Relaxed structures: Fm-3m Au(111) on R-3m Y2C(0001)

13 cells of Au(111) on 9 of Y2C(0001), with [4-1-3] along [1-210]; the film is strained by +3.3% and +3.3% in the plane and −4.3% along its normal. The learned potential PET-MAD placed the film on the substrate, for up to three pairs of terminations. DFT then relaxed up to 6 Å on each side of the interface, with the rest of the substrate held and the rest of the film rigid, and the same atoms of each slab alone.

The interface (Au65C18Y36), relaxed in r2SCAN+rVV10:
119
Lattice="10.8306 0 0 -5.4153 9.3795 0 0 0 33.6" pbc="T T F"
Y 0.017 2.097 6.551
Y 3.627 2.097 6.551
Y 7.238 2.097 6.551
Y -1.788 5.223 6.551
Y 1.822 5.223 6.551
Y 5.433 5.223 6.551
Y -3.593 8.35 6.551
Y 0.017 8.35 6.551
Y 3.627 8.35 6.551
C 1.819 1.056 7.845
C 5.43 1.056 7.845
C 9.04 1.056 7.845
C 0.015 4.183 7.845
C 3.625 4.183 7.845
C 7.235 4.183 7.845
C -1.791 7.309 7.845
C 1.82 7.309 7.845
C 5.43 7.309 7.845
Y 0.02 0.013 9.229
Y 3.63 0.013 9.229
Y 7.24 0.013 9.229
Y -1.785 3.139 9.229
Y 1.825 3.139 9.229
Y 5.435 3.139 9.229
Y -3.59 6.266 9.229
Y 0.02 6.266 9.229
Y 3.63 6.266 9.229
Y 5.42 1.021 12.647
Y 3.616 4.132 12.619
Y 1.798 7.283 12.62
Y 5.437 7.282 12.622
Y 1.807 1.021 12.65
Y 9.028 1.05 12.695
Y -0.023 4.133 12.699
Y 7.255 4.133 12.694
Y -1.796 7.268 12.651
C 1.813 3.102 13.947
C 5.418 3.106 13.931
C -3.597 6.233 13.941
C 0.01 6.236 13.943
C 3.618 6.232 13.901
C -1.799 9.356 13.926
C 1.802 9.357 13.942
C 5.421 9.353 13.939
C 9.032 3.104 14.031
Y 1.823 5.196 15.297
Y 5.407 5.202 15.299
Y 3.602 8.31 15.309
Y 0.038 2.026 15.444
Y 7.157 2.038 15.435
Y 3.606 2.067 15.353
Y -3.607 8.318 15.351
Y -0.001 8.311 15.355
Y -1.806 5.245 15.46
Au 2.147 0.805 17.681
Au 5.071 0.851 17.67
Au 8.938 1.456 17.704
Au 2.282 3.609 17.708
Au 4.971 3.606 17.692
Au -0.454 3.793 17.73
Au 7.641 3.898 17.72
Au 3.621 6.236 17.693
Au 0.578 6.267 17.711
Au 6.571 6.419 17.69
Au -1.784 7.682 17.687
Au 1.924 8.594 17.712
Au 5.213 8.74 17.695
Au 0.289 1.002 20.047
Au 6.123 2.304 20.04
Au 3.24 1.691 20.104
Au 8.985 3.094 20.135
Au 3.921 4.543 20.119
Au -1.114 6.018 20.06
Au 1.939 6.766 20.117
Au 4.845 7.378 20.12
Au -3.167 8.212 20.093
Au -0.187 8.81 20.099
Au 8.21 0.235 20.17
Au 1.021 3.867 20.173
Au 6.873 5.208 20.171
Au 6.488 0.707 22.379
Au 9.404 1.429 22.379
Au 1.49 2.15 22.379
Au 4.406 2.872 22.379
Au 7.321 3.593 22.379
Au -0.593 4.315 22.379
Au 2.323 5.036 22.379
Au 5.239 5.758 22.379
Au -2.676 6.479 22.379
Au 0.24 7.201 22.379
Au 3.156 7.922 22.379
Au -4.759 8.644 22.379
Au -1.843 9.365 22.379
Au 1.91 0.465 24.644
Au 4.826 1.187 24.644
Au 7.742 1.908 24.644
Au -0.173 2.63 24.644
Au 2.743 3.351 24.644
Au 5.659 4.073 24.644
Au -2.256 4.794 24.644
Au 0.66 5.516 24.644
Au 3.576 6.237 24.644
Au 6.492 6.959 24.644
Au -1.423 7.681 24.644
Au 1.493 8.402 24.644
Au 4.409 9.123 24.644
Au 8.159 0.226 26.954
Au 0.244 0.947 26.954
Au 3.16 1.669 26.954
Au 6.076 2.39 26.954
Au 8.992 3.112 26.954
Au 1.077 3.833 26.954
Au 3.993 4.555 26.954
Au 6.909 5.276 26.954
Au -1.006 5.998 26.954
Au 1.91 6.719 26.954
Au 4.826 7.441 26.954
Au -3.088 8.162 26.954
Au -0.173 8.884 26.954

The strained slab of Fm-3m Au(111) alone (Au65), relaxed in r2SCAN+rVV10:
65
Lattice="10.8306 0 0 -5.4153 9.3795 0 0 0 22.4" pbc="T T F"
Au 1.857 0.439 6.699
Au 4.773 1.161 6.699
Au 7.689 1.882 6.699
Au -0.226 2.604 6.699
Au 2.69 3.325 6.699
Au 5.606 4.047 6.699
Au -2.309 4.768 6.699
Au 0.607 5.49 6.699
Au 3.523 6.211 6.699
Au 6.439 6.933 6.699
Au -1.476 7.654 6.699
Au 1.44 8.376 6.699
Au 4.356 9.097 6.699
Au 8.109 0.192 8.957
Au 0.194 0.913 8.957
Au 3.11 1.635 8.957
Au 6.026 2.356 8.957
Au 8.942 3.078 8.957
Au 1.027 3.799 8.957
Au 3.943 4.521 8.957
Au 6.859 5.242 8.957
Au -1.055 5.964 8.957
Au 1.861 6.685 8.957
Au 4.777 7.407 8.957
Au -3.138 8.128 8.957
Au -0.222 8.85 8.957
Au 6.461 0.686 11.198
Au 9.377 1.407 11.198
Au 1.463 2.129 11.198
Au 4.378 2.85 11.198
Au 7.294 3.572 11.198
Au -0.62 4.293 11.198
Au 2.296 5.015 11.198
Au 5.212 5.737 11.198
Au -2.703 6.458 11.198
Au 0.213 7.179 11.198
Au 3.129 7.901 11.198
Au -4.786 8.623 11.198
Au -1.87 9.344 11.198
Au 1.882 0.444 13.463
Au 4.798 1.165 13.463
Au 7.714 1.887 13.463
Au -0.2 2.608 13.463
Au 2.716 3.33 13.463
Au 5.631 4.051 13.463
Au -2.283 4.773 13.463
Au 0.633 5.495 13.463
Au 3.549 6.216 13.463
Au 6.465 6.937 13.463
Au -1.45 7.659 13.463
Au 1.466 8.381 13.463
Au 4.382 9.102 13.463
Au 8.132 0.204 15.773
Au 0.217 0.926 15.773
Au 3.133 1.647 15.773
Au 6.049 2.369 15.773
Au 8.965 3.09 15.773
Au 1.05 3.812 15.773
Au 3.966 4.533 15.773
Au 6.882 5.255 15.773
Au -1.033 5.976 15.773
Au 1.883 6.698 15.773
Au 4.799 7.419 15.773
Au -3.116 8.141 15.773
Au -0.2 8.862 15.773
